Relaxed structures from a DFT study of AlMe2(OiPr) adsorbed on hydroxylated monoclinic ZrO2(-111), with 4.5 bridging OH per nm²

They can include metastable forms and reference structures, such as a clean host or a free molecule. Learned potentials proposed many of the starting structures, and made any amorphous part.

A slab (AlC5H25O79Zr36), relaxed in r2SCAN+rVV10 with the first 45 atoms held:
146
Lattice="11.9703 0 0 -4.9808 11.1149 0 0 0 34" pbc="T T F"
H 0.136 2.003 5.001
H 6.455 5.707 5.001
H 0.808 9.414 5
H 7.439 2.711 5.131
H 1.79 6.416 5.131
H -3.862 10.115 5.135
O -0.314 2.757 5.399
O 6.005 6.461 5.4
O 0.357 10.167 5.4
O 7.946 3.331 5.665
O 2.297 7.037 5.664
O -3.355 10.739 5.665
O 10.665 0.424 6.316
O 5.014 4.129 6.315
O -0.636 7.834 6.316
O 4.149 0.677 6.63
O 8.146 0.699 6.563
Zr 9.684 2.355 6.648
O -1.501 4.382 6.631
O 2.496 4.404 6.561
Zr 4.033 6.059 6.648
O -3.155 8.109 6.562
O 4.819 8.087 6.63
Zr -1.617 9.764 6.647
Zr 3.741 2.632 7.046
Zr -1.91 6.337 7.046
Zr 4.411 10.042 7.046
Zr 6.226 0.108 7.101
Zr 0.575 3.813 7.1
Zr 6.894 7.518 7.101
O 1.75 2.014 7.175
O 8.07 5.719 7.178
O 2.42 9.424 7.178
Zr 0.501 0.4 7.405
Zr 6.821 4.106 7.405
Zr 1.17 7.811 7.405
O 5.89 2.14 7.743
O 0.24 5.845 7.743
O 6.559 9.55 7.743
O -0.659 2.231 8.026
O 5.661 5.936 8.027
O 0.011 9.641 8.027
O 8.57 3.07 8.241
O 2.919 6.775 8.241
O -2.731 10.48 8.24
O 3.795 3.007 8.984
O -1.863 6.7 8.992
O 4.473 10.422 8.991
O 6.685 0.189 9.312
O 1.026 3.903 9.314
O 7.354 7.598 9.327
O 0.239 0.312 9.546
O 6.57 4.022 9.542
O 0.909 7.721 9.543
Zr 5.557 2.028 9.836
Zr -0.091 5.736 9.845
Zr 6.229 9.444 9.863
O 4.25 0.466 10.037
O 4.92 7.879 10.032
O -1.407 4.167 10.051
Zr -0.273 2.336 10.169
Zr 6.04 6.04 10.172
Zr 0.388 9.742 10.165
Zr 8.621 3.55 10.277
Zr 2.969 7.259 10.258
Zr -2.683 10.959 10.257
O 9.741 1.732 10.439
O 4.087 5.44 10.396
O -1.569 9.129 10.397
Zr 8.434 0.149 10.576
Zr 2.776 3.873 10.578
Zr -2.88 7.563 10.595
O 1.796 1.872 10.859
O 8.096 5.556 10.916
O 2.456 9.281 10.878
O 7.292 1.989 11.097
O 1.651 5.701 11.111
O -4.001 9.402 11.119
O 4.579 2.954 11.42
O -1.105 6.608 11.437
O 5.224 10.323 11.466
O -0.2 2.81 12.187
O 6.083 6.49 12.202
O 0.427 10.166 12.182
O 3.331 7.352 12.396
O -2.33 11.058 12.394
O 8.92 3.634 12.496
O 8.107 0.04 12.674
O 2.455 3.743 12.669
O -3.228 7.445 12.694
Zr 1.544 1.766 13.014
Zr 2.175 9.173 13.021
Zr 7.821 5.477 13.068
O 0.251 0.176 13.303
Zr 7.707 2.013 13.297
Zr 2.139 5.783 13.337
O 0.942 7.577 13.324
Zr -3.563 9.48 13.339
Zr 4.575 3.239 13.371
Zr -1.064 6.965 13.377
Zr 5.246 10.701 13.43
O 5.728 1.423 13.623
O 6.613 3.839 13.569
Zr -1.251 3.595 13.791
O 0.191 5.195 13.788
O 4.183 5.21 13.804
Zr 4.965 7.271 13.784
O -1.477 8.909 13.78
O 6.464 8.894 13.776
Zr -0.695 10.938 13.767
O 9.749 1.617 13.917
O 3.316 1.757 14.129
O -2.334 5.455 14.104
O 3.972 9.185 14.103
O 0.513 2.603 14.695
O 6.669 6.322 14.783
O 1.082 10.032 14.75
O 3.039 6.853 15.039
O -2.633 10.532 15.03
H 1.643 10.691 15.183
H 6.408 5.561 15.313
H 0.224 2.044 15.422
H 2.592 7.609 15.436
H 1.933 0.174 15.457
O 7.747 1.65 15.455
H 11.354 0.16 15.726
O 10.127 3.307 15.908
H 6.943 1.816 15.954
H -0.763 5.026 16.145
H 4.915 10.362 16.142
C 10.475 0.15 16.389
Al 9.3 1.76 16.441
H 8.824 5.508 16.61
C -1.342 4.351 16.786
H 0.451 3.274 17.33
C 9.482 5.132 17.395
H 5.902 11.046 17.382
C -0.394 3.766 17.817
H -2.099 5.988 17.951
H 8.909 4.511 18.083
C 8.463 1.898 18.235
H 7.645 2.625 18.302
H 0.003 4.563 18.449
H 8.018 0.919 18.463
H -0.905 3.049 18.46
H 9.134 2.114 19.071

A slab (AlC5H25O79Zr36), relaxed in r2SCAN+rVV10 with the first 45 atoms held:
146
Lattice="11.9703 0 0 -4.9808 11.1149 0 0 0 34" pbc="T T F"
H 0.136 2.003 5.001
H 6.455 5.707 5.001
H 0.808 9.414 5
H 7.439 2.711 5.131
H 1.79 6.416 5.131
H -3.862 10.115 5.135
O -0.314 2.757 5.399
O 6.005 6.461 5.4
O 0.357 10.167 5.4
O 7.946 3.331 5.665
O 2.297 7.037 5.664
O -3.355 10.739 5.665
O 10.665 0.424 6.316
O 5.014 4.129 6.315
O -0.636 7.834 6.316
O 4.149 0.677 6.63
O 8.146 0.699 6.563
Zr 9.684 2.355 6.648
O -1.501 4.382 6.631
O 2.496 4.404 6.561
Zr 4.033 6.059 6.648
O -3.155 8.109 6.562
O 4.819 8.087 6.63
Zr -1.617 9.764 6.647
Zr 3.741 2.632 7.046
Zr -1.91 6.337 7.046
Zr 4.411 10.042 7.046
Zr 6.226 0.108 7.101
Zr 0.575 3.813 7.1
Zr 6.894 7.518 7.101
O 1.75 2.014 7.175
O 8.07 5.719 7.178
O 2.42 9.424 7.178
Zr 0.501 0.4 7.405
Zr 6.821 4.106 7.405
Zr 1.17 7.811 7.405
O 5.89 2.14 7.743
O 0.24 5.845 7.743
O 6.559 9.55 7.743
O -0.659 2.231 8.026
O 5.661 5.936 8.027
O 0.011 9.641 8.027
O 8.57 3.07 8.241
O 2.919 6.775 8.241
O -2.731 10.48 8.24
O 3.802 3.011 8.993
O -1.856 6.713 8.98
O 4.458 10.402 8.99
O 6.684 0.184 9.331
O 1.037 3.893 9.313
O 7.342 7.609 9.313
O 0.242 0.314 9.542
O 6.558 4.019 9.546
O 0.92 7.725 9.543
Zr -0.093 5.732 9.836
Zr 6.23 9.442 9.842
Zr 5.553 2.038 9.872
O 4.252 0.465 10.034
O -1.4 4.172 10.031
O 4.914 7.872 10.06
Zr -0.28 2.335 10.164
Zr 6.046 6.04 10.177
Zr 0.39 9.741 10.174
Zr 8.618 3.554 10.25
Zr 2.973 7.25 10.279
Zr -2.68 10.968 10.256
O 9.731 1.722 10.395
O 4.092 5.434 10.441
O -1.565 9.147 10.393
Zr 8.421 0.154 10.587
Zr 2.794 3.847 10.586
Zr -2.875 7.579 10.571
O 1.788 1.875 10.884
O 8.109 5.582 10.857
O 2.449 9.252 10.922
O 7.304 1.995 11.11
O 1.643 5.691 11.096
O -4 9.41 11.105
O -1.086 6.658 11.411
O 5.218 10.321 11.429
O 4.555 2.902 11.48
O -0.24 2.756 12.18
O 6.099 6.495 12.207
O 0.426 10.176 12.209
O 8.978 3.658 12.384
O -2.325 11.061 12.393
O 3.288 7.321 12.519
O 8.075 0.037 12.683
O 2.482 3.757 12.691
O -3.204 7.45 12.661
Zr 1.507 1.769 13.024
Zr 7.859 5.468 13.012
Zr 2.165 9.169 13.067
O 0.271 0.177 13.33
Zr 7.739 2.076 13.306
O 6.564 3.879 13.264
Zr 2.013 5.725 13.291
Zr -3.513 9.496 13.322
Zr -1.097 6.952 13.363
Zr 5.252 10.685 13.364
Zr 4.585 3.286 13.481
O 0.94 7.545 13.496
O 0.05 5.133 13.567
O 5.813 1.478 13.792
O 9.821 1.51 13.774
Zr -1.37 3.534 13.761
Zr 5.085 7.342 13.815
O -1.479 8.928 13.772
O 6.494 8.911 13.751
Zr -0.692 10.958 13.791
O 3.313 1.756 14.104
O 4.066 5.328 14.056
O -2.344 5.463 14.137
O 3.979 9.184 14.116
O 0.415 2.646 14.742
O 6.858 6.332 14.676
O 1.035 10.019 14.774
O 8.63 3.113 15.017
O -2.624 10.546 15.035
H 0.977 3.317 15.157
H 1.909 0.183 15.44
H 8.186 3.852 15.445
O 2.04 5.245 15.405
H 1.531 10.599 15.36
H 6.716 5.934 15.537
H 5.693 3.011 15.565
O 4.518 6.956 15.904
Al 3.793 5.24 16.041
H 1.335 5.412 16.035
C 5.024 3.604 16.203
H 5.86 9.373 16.198
H 3.339 9.414 16.411
H 4.492 2.869 16.816
H 5.735 4.078 16.899
H 6.779 8.037 16.89
C 5.888 8.654 17.02
C 4.624 7.817 17.067
H 2.479 8.06 17.159
C 3.379 8.673 17.209
H 4.686 7.147 17.929
C 3.216 5.169 17.966
H 5.99 9.21 17.953
H 2.633 4.248 18.109
H 3.39 9.189 18.172
H 2.574 5.989 18.309
H 4.035 5.1 18.691

A slab (AlC5H25O79Zr36), relaxed in r2SCAN+rVV10 with the first 45 atoms held:
146
Lattice="11.9703 0 0 -4.9808 11.1149 0 0 0 34" pbc="T T F"
H 0.136 2.003 5.001
H 6.455 5.707 5.001
H 0.808 9.414 5
H 7.439 2.711 5.131
H 1.79 6.416 5.131
H -3.862 10.115 5.135
O -0.314 2.757 5.399
O 6.005 6.461 5.4
O 0.357 10.167 5.4
O 7.946 3.331 5.665
O 2.297 7.037 5.664
O -3.355 10.739 5.665
O 10.665 0.424 6.316
O 5.014 4.129 6.315
O -0.636 7.834 6.316
O 4.149 0.677 6.63
O 8.146 0.699 6.563
Zr 9.684 2.355 6.648
O -1.501 4.382 6.631
O 2.496 4.404 6.561
Zr 4.033 6.059 6.648
O -3.155 8.109 6.562
O 4.819 8.087 6.63
Zr -1.617 9.764 6.647
Zr 3.741 2.632 7.046
Zr -1.91 6.337 7.046
Zr 4.411 10.042 7.046
Zr 6.226 0.108 7.101
Zr 0.575 3.813 7.1
Zr 6.894 7.518 7.101
O 1.75 2.014 7.175
O 8.07 5.719 7.178
O 2.42 9.424 7.178
Zr 0.501 0.4 7.405
Zr 6.821 4.106 7.405
Zr 1.17 7.811 7.405
O 5.89 2.14 7.743
O 0.24 5.845 7.743
O 6.559 9.55 7.743
O -0.659 2.231 8.026
O 5.661 5.936 8.027
O 0.011 9.641 8.027
O 8.57 3.07 8.241
O 2.919 6.775 8.241
O -2.731 10.48 8.24
O 3.795 3.009 8.98
O -1.861 6.696 8.991
O 4.471 10.422 8.993
O 6.688 0.189 9.314
O 1.022 3.904 9.314
O 7.353 7.593 9.331
O 0.238 0.314 9.546
O 6.57 4.02 9.544
O 0.911 7.725 9.543
Zr 5.559 2.026 9.836
Zr -0.09 5.737 9.842
Zr 6.22 9.449 9.875
O 4.25 0.467 10.028
O 4.921 7.874 10.031
O -1.405 4.166 10.063
Zr -0.275 2.334 10.177
Zr 6.041 6.037 10.174
Zr 0.39 9.746 10.166
Zr -2.682 10.962 10.248
Zr 8.623 3.545 10.28
Zr 2.971 7.265 10.255
O 9.742 1.729 10.441
O 4.085 5.442 10.394
O -1.568 9.129 10.395
Zr 8.446 0.141 10.588
Zr 2.776 3.875 10.567
Zr -2.879 7.562 10.587
O 1.79 1.877 10.854
O 8.101 5.547 10.921
O 2.455 9.287 10.886
O 7.293 1.986 11.098
O 1.649 5.706 11.106
O -3.994 9.404 11.105
O 4.563 2.952 11.41
O -1.099 6.611 11.435
O 5.216 10.305 11.479
O -0.227 2.781 12.213
O 6.078 6.471 12.209
O 0.427 10.169 12.184
O 3.329 7.359 12.391
O -2.312 11.066 12.381
O 8.938 3.618 12.519
O 8.134 0.055 12.696
O 2.444 3.747 12.659
O -3.222 7.449 12.684
Zr 1.54 1.759 13.003
Zr 2.178 9.182 13.025
Zr 7.818 5.465 13.065
O 0.237 0.171 13.222
Zr 7.662 2.023 13.293
Zr 2.141 5.794 13.314
O 0.941 7.587 13.318
Zr -3.567 9.487 13.303
Zr 4.554 3.249 13.36
Zr -1.064 6.986 13.369
O 6.589 3.841 13.494
Zr 5.254 10.7 13.489
O 5.694 1.43 13.571
Zr -1.234 3.632 13.823
O 0.189 5.206 13.803
O 4.169 5.224 13.773
Zr 4.961 7.256 13.79
O -1.481 8.921 13.791
O 6.481 8.886 13.785
Zr -0.705 10.946 13.765
O 9.723 1.635 14.05
O 3.296 1.773 14.147
O -2.332 5.478 14.109
O 3.982 9.163 14.104
O 0.516 2.558 14.68
O 1.083 10.056 14.742
O 6.687 6.31 14.772
O 3.024 6.841 15.035
O -2.705 10.538 15.005
H 1.648 10.725 15.157
H 1.803 0.158 15.413
O 7.7 1.539 15.401
H 7.183 6.865 15.381
H 2.579 7.595 15.438
H 0.924 2.907 15.474
H 6.356 10.385 15.547
O 10.144 3.271 15.905
Al 9.464 1.533 16.025
H 7.003 1.704 16.039
H -0.3 5.513 16.217
C 5.677 10.985 16.168
H 9.081 5.795 16.395
H 11.37 0.382 16.834
H 5.154 10.261 16.799
C -1.723 4.113 17.077
H 0.446 4.19 17.127
H 8.12 4.476 17.078
C -0.408 4.872 17.094
C 9.049 5.04 17.18
C 8.881 1.453 17.95
H 10.232 3.439 17.934
H -0.357 5.498 17.986
H 8.294 0.534 18.084
H 9.046 5.536 18.153
H 8.236 2.277 18.282
H 9.691 1.383 18.685

A slab (AlC5H25O79Zr36), relaxed in r2SCAN+rVV10 with the first 45 atoms held:
146
Lattice="11.9703 0 0 -4.9808 11.1149 0 0 0 34" pbc="T T F"
H 0.136 2.003 5.001
H 6.455 5.707 5.001
H 0.808 9.414 5
H 7.439 2.711 5.131
H 1.79 6.416 5.131
H -3.862 10.115 5.135
O -0.314 2.757 5.399
O 6.005 6.461 5.4
O 0.357 10.167 5.4
O 7.946 3.331 5.665
O 2.297 7.037 5.664
O -3.355 10.739 5.665
O 10.665 0.424 6.316
O 5.014 4.129 6.315
O -0.636 7.834 6.316
O 4.149 0.677 6.63
O 8.146 0.699 6.563
Zr 9.684 2.355 6.648
O -1.501 4.382 6.631
O 2.496 4.404 6.561
Zr 4.033 6.059 6.648
O -3.155 8.109 6.562
O 4.819 8.087 6.63
Zr -1.617 9.764 6.647
Zr 3.741 2.632 7.046
Zr -1.91 6.337 7.046
Zr 4.411 10.042 7.046
Zr 6.226 0.108 7.101
Zr 0.575 3.813 7.1
Zr 6.894 7.518 7.101
O 1.75 2.014 7.175
O 8.07 5.719 7.178
O 2.42 9.424 7.178
Zr 0.501 0.4 7.405
Zr 6.821 4.106 7.405
Zr 1.17 7.811 7.405
O 5.89 2.14 7.743
O 0.24 5.845 7.743
O 6.559 9.55 7.743
O -0.659 2.231 8.026
O 5.661 5.936 8.027
O 0.011 9.641 8.027
O 8.57 3.07 8.241
O 2.919 6.775 8.241
O -2.731 10.48 8.24
O 3.796 3.009 8.982
O -1.862 6.699 8.993
O 4.473 10.423 8.991
O 6.686 0.189 9.311
O 1.024 3.904 9.315
O 7.355 7.598 9.328
O 0.239 0.312 9.547
O 6.57 4.022 9.543
O 0.909 7.722 9.543
Zr 5.558 2.027 9.835
Zr -0.092 5.737 9.845
Zr 6.227 9.445 9.866
O 4.25 0.465 10.032
O 4.92 7.878 10.028
O -1.406 4.166 10.054
Zr -0.275 2.335 10.171
Zr 6.041 6.041 10.171
Zr 0.387 9.743 10.166
Zr 8.62 3.55 10.278
Zr 2.969 7.262 10.257
Zr -2.682 10.957 10.255
O 9.741 1.731 10.438
O 4.087 5.442 10.397
O -1.568 9.127 10.397
Zr 8.435 0.148 10.577
Zr 2.776 3.875 10.572
Zr -2.879 7.562 10.597
O 1.797 1.873 10.854
O 8.097 5.557 10.916
O 2.453 9.283 10.878
O 7.292 1.989 11.097
O 1.65 5.703 11.11
O -3.998 9.4 11.116
O 4.576 2.953 11.416
O -1.102 6.603 11.444
O 5.216 10.316 11.468
O -0.208 2.8 12.196
O 6.084 6.493 12.201
O 0.424 10.17 12.185
O 3.336 7.355 12.393
O -2.315 11.057 12.389
O 8.917 3.636 12.495
O 8.105 0.042 12.678
O 2.454 3.748 12.663
O -3.224 7.446 12.697
Zr 1.546 1.76 13
Zr 2.176 9.178 13.02
Zr 7.825 5.478 13.065
O 0.245 0.178 13.25
Zr 7.704 2.016 13.295
Zr 2.141 5.788 13.326
O 0.942 7.577 13.306
Zr -3.569 9.482 13.337
Zr 4.574 3.243 13.365
Zr -1.059 6.968 13.384
Zr 5.247 10.709 13.437
O 5.718 1.426 13.623
O 6.61 3.842 13.563
Zr -1.255 3.58 13.809
O 0.21 5.196 13.848
O 4.18 5.212 13.808
Zr 4.967 7.274 13.782
O -1.477 8.91 13.798
O 6.465 8.899 13.78
Zr -0.7 10.94 13.77
O 9.747 1.627 13.899
O 3.304 1.775 14.139
O -2.323 5.447 14.094
O 3.972 9.183 14.099
O 0.518 2.553 14.701
O 1.08 10.031 14.75
O 6.674 6.323 14.78
O 3.033 6.855 15.037
O -2.673 10.548 15.015
H 1.642 10.686 15.186
H 1.015 3.063 15.345
H 6.415 5.563 15.314
H 1.85 0.178 15.422
H 2.586 7.613 15.432
O 7.737 1.656 15.45
H 11.331 0.363 15.699
H 6.925 1.821 15.936
O 10.071 3.328 15.914
H 4.949 10.389 16.004
H -0.762 5.008 16.168
C 10.458 0.18 16.341
Al 9.275 1.767 16.465
H 8.845 5.595 16.574
C -1.381 4.354 16.796
H 5.892 10.998 17.311
H 0.277 3.102 17.417
C 9.46 5.184 17.375
C -0.487 3.744 17.862
H 8.839 4.578 18.036
H -2.104 6.015 17.956
C 8.409 1.912 18.244
H 7.624 2.674 18.31
H 7.914 0.95 18.438
H 0.013 4.533 18.427
H -1.067 3.141 18.562
H 9.068 2.075 19.101

A slab (H12O78Zr36), relaxed in r2SCAN+rVV10 with the first 45 atoms held:
126
Lattice="11.9703 0 0 -4.9808 11.1149 0 0 0 27" pbc="T T F"
H 0.136 2.003 5.001
H 6.455 5.707 5.001
H 0.808 9.414 5
H 7.439 2.711 5.131
H 1.79 6.416 5.131
H -3.862 10.115 5.135
O -0.314 2.757 5.399
O 6.005 6.461 5.4
O 0.357 10.167 5.4
O 7.946 3.331 5.665
O 2.297 7.037 5.664
O -3.355 10.739 5.665
O 10.665 0.424 6.316
O 5.014 4.129 6.315
O -0.636 7.834 6.316
O 4.149 0.677 6.63
O 8.146 0.699 6.563
Zr 9.684 2.355 6.648
O -1.501 4.382 6.631
O 2.496 4.404 6.561
Zr 4.033 6.059 6.648
O -3.155 8.109 6.562
O 4.819 8.087 6.63
Zr -1.617 9.764 6.647
Zr 3.741 2.632 7.046
Zr -1.91 6.337 7.046
Zr 4.411 10.042 7.046
Zr 6.226 0.108 7.101
Zr 0.575 3.813 7.1
Zr 6.894 7.518 7.101
O 1.75 2.014 7.175
O 8.07 5.719 7.178
O 2.42 9.424 7.178
Zr 0.501 0.4 7.405
Zr 6.821 4.106 7.405
Zr 1.17 7.811 7.405
O 5.89 2.14 7.743
O 0.24 5.845 7.743
O 6.559 9.55 7.743
O -0.659 2.231 8.026
O 5.661 5.936 8.027
O 0.011 9.641 8.027
O 8.57 3.07 8.241
O 2.919 6.775 8.241
O -2.731 10.48 8.24
O 3.788 3.011 8.98
O -1.861 6.703 8.998
O 4.472 10.429 8.991
O 6.679 0.178 9.305
O 1.028 3.903 9.306
O 7.359 7.598 9.334
O 0.245 0.308 9.541
O 6.567 4.029 9.54
O 0.912 7.724 9.547
Zr 5.563 2.027 9.839
Zr -0.097 5.733 9.849
Zr 6.228 9.442 9.859
O 4.251 0.462 10.048
O -1.409 4.167 10.044
O 4.921 7.883 10.03
Zr -0.269 2.328 10.124
Zr 6.042 6.041 10.177
Zr 0.392 9.741 10.169
Zr 8.607 3.538 10.285
Zr 2.968 7.267 10.261
Zr -2.677 10.952 10.259
O 9.758 1.732 10.44
O 4.086 5.448 10.401
O -1.57 9.124 10.403
Zr 8.422 0.17 10.582
Zr 2.777 3.878 10.575
Zr -2.878 7.556 10.612
O 1.793 1.865 10.867
O 8.098 5.55 10.929
O 2.461 9.294 10.889
O 7.291 1.985 11.06
O 1.652 5.705 11.111
O -4.001 9.399 11.135
O 4.564 2.964 11.407
O -1.104 6.593 11.461
O 5.234 10.338 11.456
O -0.164 2.864 12.129
O 6.091 6.506 12.203
O 0.426 10.145 12.19
O 3.331 7.37 12.4
O -2.332 11.065 12.403
O 8.916 3.606 12.493
O 8.127 0.069 12.689
O 2.45 3.743 12.675
O -3.22 7.428 12.721
Zr 1.563 1.775 13.019
Zr 2.177 9.187 13.036
Zr 7.823 5.465 13.079
Zr 2.148 5.795 13.34
Zr -3.549 9.482 13.349
O 0.264 0.201 13.352
Zr 7.706 2.007 13.445
Zr 4.574 3.243 13.357
Zr -1.061 6.945 13.406
O 0.945 7.58 13.357
Zr 5.249 10.718 13.401
O 6.596 3.849 13.536
O 5.69 1.418 13.556
Zr -1.224 3.568 13.644
O 0.204 5.177 13.773
O 4.184 5.222 13.783
Zr 4.972 7.283 13.785
O -1.472 8.899 13.78
O 6.473 8.921 13.79
Zr -0.687 10.942 13.772
O 9.843 1.636 13.956
O 3.297 1.771 14.147
O -2.321 5.387 14.137
O 3.988 9.209 14.111
O 0.384 2.589 14.733
O 6.677 6.334 14.778
O 1.098 10.073 14.754
O 3.069 6.866 15.04
O -2.606 10.53 15.041
H 0.009 1.829 15.192
H 1.649 10.741 15.19
H 6.444 5.601 15.358
H 1.977 0.184 15.46
O 7.653 1.769 15.451
H 2.627 7.618 15.451
H 6.823 1.925 15.908

The free adsorbate (AlC5H13O), relaxed in r2SCAN+rVV10:
20
AlC5H13O
Al -0.275 -1.269 -0.346
C 0.041 -2.882 -1.379
H -0.894 -3.337 -1.719
H 0.544 -3.644 -0.775
H 0.664 -2.698 -2.256
C -1.54 -1.181 1.136
H -1.155 -0.613 1.986
H -1.823 -2.173 1.498
H -2.464 -0.682 0.826
C 1.65 1.481 0.843
C 0.807 1.426 -0.421
C -0.526 2.138 -0.241
O 0.62 0.087 -0.825
H 1.874 2.512 1.123
H 2.592 0.951 0.693
H 1.115 1.011 1.673
H 1.359 1.925 -1.229
H -1.123 2.063 -1.152
H -1.089 1.69 0.582
H -0.376 3.195 -0.016
